Relaxed structures from a DFT study of Cl substituting for Si at the coincidence interface of Pnma NiSi(010) with two sheets of graphene

They can include metastable forms and reference structures, such as a clean host or a free molecule. Learned potentials proposed many of the starting structures, and made any amorphous part.

A slab (C84ClNi65Si64), relaxed in r2SCAN+rVV10 with the first 58 atoms held:
214
Lattice="5.0979 5.5565 0 -10.1958 11.1131 0 0 0 31.92" pbc="T T F"
C -0.594 2.065 9.863
C 0.781 2.507 9.867
C -1.647 3.036 9.866
C 1.106 3.917 9.866
C -1.322 4.446 9.875
C 2.48 4.359 9.868
C 0.053 4.889 9.871
C -3.749 4.976 9.891
C -2.375 5.417 9.891
C 2.805 5.77 9.868
C -4.802 5.947 9.9
C 4.179 6.213 9.862
C 0.378 6.3 9.873
C 1.752 6.742 9.866
C -2.049 6.828 9.9
C -0.675 7.27 9.892
C -4.477 7.357 9.908
C -3.103 7.799 9.903
C -6.905 7.886 9.902
C 2.077 8.152 9.867
C -5.531 8.328 9.909
C -0.35 8.68 9.893
C -7.959 8.858 9.888
C 1.024 9.122 9.882
C -2.778 9.209 9.908
C -5.206 9.739 9.904
C -1.403 9.651 9.904
C -3.831 10.181 9.909
C -7.634 10.268 9.876
C -6.26 10.71 9.884
C -1.078 11.061 9.904
C -8.687 11.239 9.863
C -3.506 11.59 9.909
C -2.132 12.033 9.91
C -5.935 12.12 9.878
C -8.362 12.648 9.864
C -4.56 12.562 9.895
C -6.988 13.09 9.866
C -4.235 13.972 9.882
C -6.663 14.5 9.867
C -5.289 14.943 9.87
C -4.963 16.354 9.863
Si -2.741 3.088 13.341
Si 2.358 3.109 13.333
Si -0.199 5.089 13.341
Si -2.754 8.647 13.346
Si -7.851 8.66 13.332
Si -5.306 10.656 13.338
Si -0.206 10.655 13.345
Si -5.287 16.213 13.329
Ni 0.627 1.664 13.402
Ni -1.927 6.532 13.411
Ni 3.173 6.527 13.409
Ni -4.482 7.213 13.417
Ni 0.625 7.204 13.419
Ni -7.029 12.102 13.413
Ni -1.935 12.096 13.412
Ni -4.481 12.772 13.406
C 0.351 1.1 6.503
C -0.702 2.073 6.503
C 2.05 2.952 6.503
C -0.377 3.481 6.505
C 0.997 3.925 6.504
C -2.805 4.011 6.511
C -1.431 4.455 6.509
C 3.75 4.804 6.503
C -3.858 4.984 6.516
C 1.322 5.334 6.505
C 2.696 5.777 6.504
C -1.105 5.863 6.511
C 0.269 6.307 6.509
C -3.533 6.392 6.519
C -2.159 6.836 6.517
C -5.961 6.921 6.521
C 3.022 7.186 6.504
C -4.587 7.365 6.521
C 0.594 7.715 6.511
C -7.014 7.894 6.519
C -1.834 8.244 6.519
C 1.968 8.159 6.508
C -0.46 8.688 6.517
C -4.261 8.773 6.521
C -2.887 9.217 6.522
C -6.689 9.303 6.516
C -5.315 9.746 6.519
C -0.134 10.096 6.519
C -7.742 10.276 6.511
C -2.562 10.626 6.521
C -1.188 11.069 6.521
C -4.989 11.155 6.517
C -3.616 11.599 6.519
C -7.417 11.684 6.508
C -6.043 12.128 6.511
C -8.471 12.657 6.504
C -3.29 13.007 6.517
C -5.718 13.536 6.508
C -4.344 13.98 6.511
C -6.772 14.509 6.505
C -4.018 15.388 6.508
C -5.072 16.361 6.505
Si -0.929 2.231 14.947
Si -3.484 5.943 14.943
Si -6.045 7.807 14.944
Si -0.934 7.795 14.945
Si -3.491 11.515 14.948
Si -6.036 13.36 14.95
Ni 0.731 3.764 14.953
Ni -1.821 4.417 14.96
Ni 3.281 4.427 14.964
Si 1.619 5.946 14.953
Ni -4.38 9.329 14.952
Ni 0.729 9.318 14.953
Ni -6.93 9.989 14.958
Ni -1.83 9.982 14.954
Si -8.587 11.522 14.953
Ni -4.373 14.89 14.954
Ni 0.644 1.665 16.648
Si -2.769 3.155 16.608
Si 2.323 3.177 16.62
Si -0.216 5.013 16.616
Ni -1.9 6.523 16.63
Ni 3.2 6.529 16.648
Ni -4.46 7.214 16.627
Ni 0.648 7.206 16.642
Si -7.881 8.738 16.615
Si -2.775 8.712 16.597
Si -5.333 10.592 16.605
Si -0.227 10.58 16.601
Ni -1.906 12.096 16.635
Ni -4.46 12.783 16.64
Si -5.314 16.143 16.62
Ni -7.007 12.101 16.651
Si -0.946 2.245 18.307
Ni 0.736 3.753 18.306
Ni -1.819 4.425 18.277
Ni 3.286 4.439 18.301
Si -3.509 5.925 18.267
Si 1.601 5.937 18.299
Si -6.058 7.825 18.275
Si -0.957 7.801 18.277
Ni -4.369 9.319 18.264
Ni 0.731 9.305 18.277
Ni -6.924 10.006 18.292
Ni -1.823 9.986 18.265
Si -8.608 11.52 18.318
Si -3.507 11.499 18.274
Si -6.054 13.379 18.298
Ni -4.369 14.891 18.303
Ni -1.923 6.518 19.919
Ni -4.464 7.202 19.917
Ni 0.637 7.207 19.939
Si -2.783 8.694 19.91
Si -5.308 10.598 19.932
Si -0.23 10.573 19.933
Ni -1.91 12.098 19.91
Ni -4.455 12.784 19.932
Ni 0.639 1.663 19.996
Si -2.769 3.162 19.951
Si 2.334 3.173 19.976
Si -0.237 5.021 19.952
Ni 3.193 6.541 19.967
Si -7.878 8.741 19.961
Ni -6.994 12.109 19.962
Si -5.325 16.146 19.991
Ni -1.859 9.969 21.536
Ni 0.712 3.754 21.596
Ni -1.843 4.432 21.611
Ni 3.265 4.436 21.646
Si -3.534 5.93 21.616
Si 1.613 5.963 21.625
Si -6.025 7.829 21.561
Si -0.983 7.77 21.608
Ni -4.36 9.322 21.59
Ni 0.724 9.286 21.588
Ni -6.887 10.022 21.598
Si -3.497 11.529 21.611
Ni -4.363 14.907 21.648
Si -1.004 2.256 21.7
Si -8.565 11.519 21.654
Si -6.021 13.375 21.652
Ni 0.648 1.66 23.227
Ni 0.612 7.233 23.216
Si -2.773 8.658 23.226
Si -0.375 10.501 23.165
Ni -1.901 12.158 23.159
Si 2.258 3.192 23.328
Si -0.216 5.018 23.261
Ni -1.965 6.486 23.264
Ni 3.093 6.606 23.323
Ni -4.487 7.163 23.315
Si -7.816 8.734 23.27
Si -5.263 10.599 23.267
Ni -6.953 12.125 23.312
Ni -4.404 12.802 23.265
Si -5.374 16.243 23.321
Si -2.77 3.233 23.416
Ni 3.24 4.521 24.78
Ni 0.455 9.218 24.763
Ni -6.87 10.009 24.83
Ni -4.28 14.925 24.758
Ni 0.718 3.794 24.893
Si -3.628 5.738 24.908
Ni -4.193 9.381 24.854
Si -8.614 11.494 24.887
Si -6.079 13.615 24.898
Ni -1.725 4.699 24.974
Si 1.501 5.937 24.972
Si -6.025 7.961 24.992
Si -3.059 11.464 25.086
Si -0.706 7.018 25.204
Ni -0.79 11.32 25.268
Ni -5.205 11.668 25.305
Si -1.815 9.25 25.404
Cl -0.811 3.306 26.424
